Relaxed structures: Sr5Au4Ge

In Sr5Au4Ge, one Sr atom in 20 (site 3 of 3) was replaced by Ba or La. All runs used one cell of 40 atoms, in which the atoms and the lattice relaxed.

Sr5Au4Ge (P4/mmm), relaxed in r2SCAN:
{"group": "P4/mmm", "cell": {"a": 3.791, "c": 19.335}, "sites": [["Au", "2h", 0.5, 0.5, 0.0981], ["Au", "2h", 0.5, 0.5, 0.2951], ["Ge", "1d", 0.5, 0.5, 0.5], ["Sr", "1a", 0, 0, 0], ["Sr", "2g", 0, 0, 0.1978], ["Sr", "2g", 0, 0, 0.3979]]}

Sr5Au4Ge (P4/mmm), relaxed in PBEsol:
{"group": "P4/mmm", "cell": {"a": 3.733, "c": 19.144}, "sites": [["Au", "2h", 0.5, 0.5, 0.0982], ["Au", "2h", 0.5, 0.5, 0.2956], ["Ge", "1d", 0.5, 0.5, 0.5], ["Sr", "1a", 0, 0, 0], ["Sr", "2g", 0, 0, 0.1977], ["Sr", "2g", 0, 0, 0.3967]]}

Sr5Au4Ge (P4/mmm), relaxed in r2SCAN+D3(BJ):
{"group": "P4/mmm", "cell": {"a": 3.757, "c": 19.188}, "sites": [["Au", "2h", 0.5, 0.5, 0.098], ["Au", "2h", 0.5, 0.5, 0.2952], ["Ge", "1d", 0.5, 0.5, 0.5], ["Sr", "1a", 0, 0, 0], ["Sr", "2g", 0, 0, 0.1977], ["Sr", "2g", 0, 0, 0.3978]]}

Sr5Au4Ge (P4/mmm), relaxed in HSE06:
{"group": "P4/mmm", "cell": {"a": 3.825, "c": 19.488}, "sites": [["Au", "2h", 0.5, 0.5, 0.0983], ["Au", "2h", 0.5, 0.5, 0.2954], ["Ge", "1d", 0.5, 0.5, 0.5], ["Sr", "1a", 0, 0, 0], ["Sr", "2g", 0, 0, 0.1979], ["Sr", "2g", 0, 0, 0.3983]]}

Ba substituting for Sr (site 3 of 3) in Sr5Au4Ge (P4/mmm), 1 in 20, relaxed in r2SCAN:
{"group": "I4mm", "cell": {"a": 7.602, "c": 38.763}, "sites": [["Au", "8c", 0.2447, 0.2447, 0.6461], ["Au", "8c", 0.2465, 0.2465, 0.3529], ["Au", "8c", 0.2493, 0.2493, 0.0487], ["Au", "8c", 0.2496, 0.2496, 0.951], ["Ba", "2a", 0, 0, 0.1992], ["Ge", "8c", 0.2398, 0.2398, 0.7511], ["Sr", "2a", 0, 0, 0.0986], ["Sr", "2a", 0, 0, 0.3004], ["Sr", "2a", 0, 0, 0.4015], ["Sr", "2a", 0, 0, 0.4998], ["Sr", "2a", 0, 0, 0.5977], ["Sr", "2a", 0, 0, 0.6984], ["Sr", "2a", 0, 0, 0.8039], ["Sr", "2a", 0, 0, 0.9015], ["Sr", "2a", 0, 0, 0.9999], ["Sr", "4b", 0, 0.5, 0.0983], ["Sr", "4b", 0, 0.5, 0.1993], ["Sr", "4b", 0, 0.5, 0.3013], ["Sr", "4b", 0, 0.5, 0.4013], ["Sr", "4b", 0, 0.5, 0.4998]]}

Ba substituting for Sr (site 3 of 3) in Sr5Au4Ge (P4/mmm), 1 in 20, relaxed in PBEsol:
{"group": "I4mm", "cell": {"a": 7.47, "c": 38.467}, "sites": [["Au", "8c", 0.241, 0.241, 0.3524], ["Au", "8c", 0.2487, 0.2487, 0.951], ["Au", "8c", 0.2494, 0.2494, 0.1465], ["Au", "8c", 0.2496, 0.2496, 0.0488], ["Ba", "2a", 0, 0, 0.201], ["Ge", "8c", 0.2281, 0.2281, 0.7509], ["Sr", "2a", 0, 0, 0.0985], ["Sr", "2a", 0, 0, 0.2992], ["Sr", "2a", 0, 0, 0.4021], ["Sr", "2a", 0, 0, 0.4999], ["Sr", "2a", 0, 0, 0.5979], ["Sr", "2a", 0, 0, 0.695], ["Sr", "2a", 0, 0, 0.8069], ["Sr", "2a", 0, 0, 0.9015], ["Sr", "2a", 0, 0, 0], ["Sr", "4b", 0, 0.5, 0.0983], ["Sr", "4b", 0, 0.5, 0.1986], ["Sr", "4b", 0, 0.5, 0.3016], ["Sr", "4b", 0, 0.5, 0.4012], ["Sr", "4b", 0, 0.5, 0.4998]]}

Ba substituting for Sr (site 3 of 3) in Sr5Au4Ge (P4/mmm), 1 in 20, relaxed in r2SCAN+D3(BJ):
{"group": "I4mm", "cell": {"a": 7.531, "c": 38.502}, "sites": [["Au", "8c", 0.2454, 0.2454, 0.6462], ["Au", "8c", 0.2456, 0.2456, 0.3528], ["Au", "8c", 0.2492, 0.2492, 0.0487], ["Au", "8c", 0.2496, 0.2496, 0.9511], ["Ba", "2a", 0, 0, 0.1995], ["Ge", "8c", 0.238, 0.238, 0.7511], ["Sr", "2a", 0, 0, 0.0987], ["Sr", "2a", 0, 0, 0.3], ["Sr", "2a", 0, 0, 0.4016], ["Sr", "2a", 0, 0, 0.4998], ["Sr", "2a", 0, 0, 0.5976], ["Sr", "2a", 0, 0, 0.6979], ["Sr", "2a", 0, 0, 0.8044], ["Sr", "2a", 0, 0, 0.9015], ["Sr", "2a", 0, 0, 0.9999], ["Sr", "4b", 0, 0.5, 0.0982], ["Sr", "4b", 0, 0.5, 0.1992], ["Sr", "4b", 0, 0.5, 0.3014], ["Sr", "4b", 0, 0.5, 0.4013], ["Sr", "4b", 0, 0.5, 0.4998]]}

Ba substituting for Sr (site 3 of 3) in Sr5Au4Ge (P4/mmm), 1 in 20, relaxed in HSE06:
{"group": "I4mm", "cell": {"a": 7.668, "c": 39.074}, "sites": [["Au", "8c", 0.2452, 0.2452, 0.6463], ["Au", "8c", 0.2465, 0.2465, 0.3527], ["Au", "8c", 0.2494, 0.2494, 0.0488], ["Au", "8c", 0.2496, 0.2496, 0.9509], ["Ba", "2a", 0, 0, 0.1997], ["Ge", "8c", 0.2394, 0.2394, 0.751], ["Sr", "2a", 0, 0, 0.0986], ["Sr", "2a", 0, 0, 0.3002], ["Sr", "2a", 0, 0, 0.4014], ["Sr", "2a", 0, 0, 0.4998], ["Sr", "2a", 0, 0, 0.5978], ["Sr", "2a", 0, 0, 0.6985], ["Sr", "2a", 0, 0, 0.8035], ["Sr", "2a", 0, 0, 0.9014], ["Sr", "2a", 0, 0, 0.9999], ["Sr", "4b", 0, 0.5, 0.0983], ["Sr", "4b", 0, 0.5, 0.1996], ["Sr", "4b", 0, 0.5, 0.301], ["Sr", "4b", 0, 0.5, 0.4012], ["Sr", "4b", 0, 0.5, 0.4998]]}

La substituting for Sr (site 3 of 3) in Sr5Au4Ge (P4/mmm), 1 in 20, relaxed in r2SCAN:
{"group": "I4mm", "cell": {"a": 7.59, "c": 38.471}, "sites": [["Au", "8c", 0.2415, 0.2415, 0.1491], ["Au", "8c", 0.2483, 0.2483, 0.8518], ["Au", "8c", 0.2483, 0.2483, 0.5492], ["Au", "8c", 0.2495, 0.2495, 0.9508], ["Ge", "8c", 0.2447, 0.2447, 0.2492], ["La", "2a", 0, 0, 0.2014], ["Sr", "2a", 0, 0, 0.0986], ["Sr", "2a", 0, 0, 0.3025], ["Sr", "2a", 0, 0, 0.4011], ["Sr", "2a", 0, 0, 0.5001], ["Sr", "2a", 0, 0, 0.6003], ["Sr", "2a", 0, 0, 0.6993], ["Sr", "2a", 0, 0, 0.7985], ["Sr", "2a", 0, 0, 0.9004], ["Sr", "2a", 0, 0, 0], ["Sr", "4b", 0, 0.5, 0.0994], ["Sr", "4b", 0, 0.5, 0.1989], ["Sr", "4b", 0, 0.5, 0.3], ["Sr", "4b", 0, 0.5, 0.4006], ["Sr", "4b", 0, 0.5, 0.5]]}

La substituting for Sr (site 3 of 3) in Sr5Au4Ge (P4/mmm), 1 in 20, relaxed in PBEsol:
{"group": "I4mm", "cell": {"a": 7.477, "c": 38.066}, "sites": [["Au", "8c", 0.24, 0.24, 0.1495], ["Au", "8c", 0.2473, 0.2473, 0.5493], ["Au", "8c", 0.2477, 0.2477, 0.8514], ["Au", "8c", 0.2496, 0.2496, 0.9507], ["Ge", "8c", 0.2442, 0.2442, 0.2492], ["La", "2a", 0, 0, 0.2004], ["Sr", "2a", 0, 0, 0], ["Sr", "2a", 0, 0, 0.0981], ["Sr", "2a", 0, 0, 0.3029], ["Sr", "2a", 0, 0, 0.401], ["Sr", "2a", 0, 0, 0.4999], ["Sr", "2a", 0, 0, 0.6006], ["Sr", "2a", 0, 0, 0.6988], ["Sr", "2a", 0, 0, 0.7989], ["Sr", "2a", 0, 0, 0.9005], ["Sr", "4b", 0, 0.5, 0], ["Sr", "4b", 0, 0.5, 0.0995], ["Sr", "4b", 0, 0.5, 0.1987], ["Sr", "4b", 0, 0.5, 0.3006], ["Sr", "4b", 0, 0.5, 0.4006]]}

La substituting for Sr (site 3 of 3) in Sr5Au4Ge (P4/mmm), 1 in 20, relaxed in r2SCAN+D3(BJ):
{"group": "I4mm", "cell": {"a": 7.522, "c": 38.19}, "sites": [["Au", "8c", 0.2422, 0.2422, 0.149], ["Au", "8c", 0.2483, 0.2483, 0.5492], ["Au", "8c", 0.2483, 0.2483, 0.8517], ["Au", "8c", 0.2495, 0.2495, 0.9508], ["Ge", "8c", 0.2455, 0.2455, 0.2493], ["La", "2a", 0, 0, 0.2013], ["Sr", "2a", 0, 0, 0], ["Sr", "2a", 0, 0, 0.0984], ["Sr", "2a", 0, 0, 0.3024], ["Sr", "2a", 0, 0, 0.4011], ["Sr", "2a", 0, 0, 0.5], ["Sr", "2a", 0, 0, 0.6003], ["Sr", "2a", 0, 0, 0.6991], ["Sr", "2a", 0, 0, 0.7987], ["Sr", "2a", 0, 0, 0.9005], ["Sr", "4b", 0, 0.5, 0.0993], ["Sr", "4b", 0, 0.5, 0.1989], ["Sr", "4b", 0, 0.5, 0.3001], ["Sr", "4b", 0, 0.5, 0.4007], ["Sr", "4b", 0, 0.5, 0.5]]}

La substituting for Sr (site 3 of 3) in Sr5Au4Ge (P4/mmm), 1 in 20, relaxed in HSE06:
{"group": "I4mm", "cell": {"a": 7.659, "c": 38.725}, "sites": [["Au", "8c", 0.2401, 0.2401, 0.1496], ["Au", "8c", 0.248, 0.248, 0.8514], ["Au", "8c", 0.2485, 0.2485, 0.5494], ["Au", "8c", 0.2496, 0.2496, 0.9507], ["Ge", "8c", 0.2434, 0.2434, 0.2491], ["La", "2a", 0, 0, 0.2018], ["Sr", "2a", 0, 0, 0.0987], ["Sr", "2a", 0, 0, 0.3023], ["Sr", "2a", 0, 0, 0.401], ["Sr", "2a", 0, 0, 0.5001], ["Sr", "2a", 0, 0, 0.6004], ["Sr", "2a", 0, 0, 0.6996], ["Sr", "2a", 0, 0, 0.7978], ["Sr", "2a", 0, 0, 0.9003], ["Sr", "2a", 0, 0, 0.9999], ["Sr", "4b", 0, 0.5, 0], ["Sr", "4b", 0, 0.5, 0.0996], ["Sr", "4b", 0, 0.5, 0.1992], ["Sr", "4b", 0, 0.5, 0.2996], ["Sr", "4b", 0, 0.5, 0.4005]]}
